Relaxed structures from a DFT study of the aqueous cleavage of the W-O bond of WO2(OH)-OWO2OH (a cluster model of WO3) by OH⁻; 6 further explicit waters, hydrolysis

They can include metastable forms and fragments. Learned potentials proposed many of the starting structures.

The reactants' complex (15 H, 14 O and 2 W atoms, charge -1, singlet), relaxed in B3LYP-D4 in a continuum of water:
31
pbc="F F F"
O -1.573 1.204 0.292
W -0.216 2.007 -0.537
O -0.66 2.306 -2.227
O 0.128 3.548 0.267
O 1.301 0.95 -0.461
W 2.219 -0.698 0.304
O 2.078 -2.269 1.074
O 3.879 -0.506 -0.155
O 2.02 0.255 1.972
O -2.684 -0.793 -1.202
O -2.031 0.364 -3.596
O 1.331 -1.47 -1.322
O 2.072 2.955 2.171
O -0.744 -0.133 2.598
O -0.952 -2.567 -0.755
O -0.587 -2.73 1.767
H -2.37 -0.06 -0.616
H 2.057 1.25 1.984
H -2.535 -0.438 -2.116
H 0.222 0.016 2.511
H -2.766 0.782 -4.07
H 1.136 -0.802 -1.999
H -0.757 -1.814 2.114
H 1.408 3.274 1.516
H 2.918 3.316 1.865
H -1.117 0.355 1.829
H -1.541 1.11 -3.169
H -1.684 -1.844 -0.96
H -0.055 -2.165 -1.028
H -0.891 -2.659 0.274
H 0.392 -2.744 1.675

The products' complex (15 H, 14 O and 2 W atoms, charge -1, singlet), relaxed in B3LYP-D4 in a continuum of water:
31
pbc="F F F"
O 2.46 -3.718 0.689
W 1.768 -2.153 0.304
O 0.08 -2.355 -0.213
O 2.787 -1.368 -1.061
O 1.807 -1.124 1.763
W 0.801 2.562 0.839
O -0.716 2.188 1.697
O 1.245 4.232 1.132
O 0.54 2.328 -0.902
O -2.013 -1.465 1.339
O 2.206 1.475 1.46
O -0.404 -0.283 3.22
O 1.597 0.374 -2.562
O -2.612 0.86 0.521
O -0.703 -1.209 -2.59
O -1.794 1.188 -1.854
H 2.363 -0.646 -1.646
H -1.922 1.414 1.02
H -1.318 -1.829 0.739
H -1.497 -1.147 2.123
H 2.07 0.485 1.562
H -0.518 0.611 2.839
H 0.42 -0.61 2.793
H 1.28 1.106 -1.983
H 0.787 -0.154 -2.744
H -2.342 0.959 -0.481
H -2.414 -0.124 0.802
H -0.477 -1.717 -1.774
H -1.033 -1.853 -3.234
H -1.487 0.309 -2.183
H -0.962 1.661 -1.615
